Relaxed crystal structures

SbN (P3m1), relaxed in r2SCAN+rVV10:
{"group": "P3m1", "cell": {"a": 3.254, "c": 4.014}, "sites": [["Sb", "1b", "1/3", "2/3", 0.5], ["N", "1c", "2/3", "1/3", 0.2488]]}
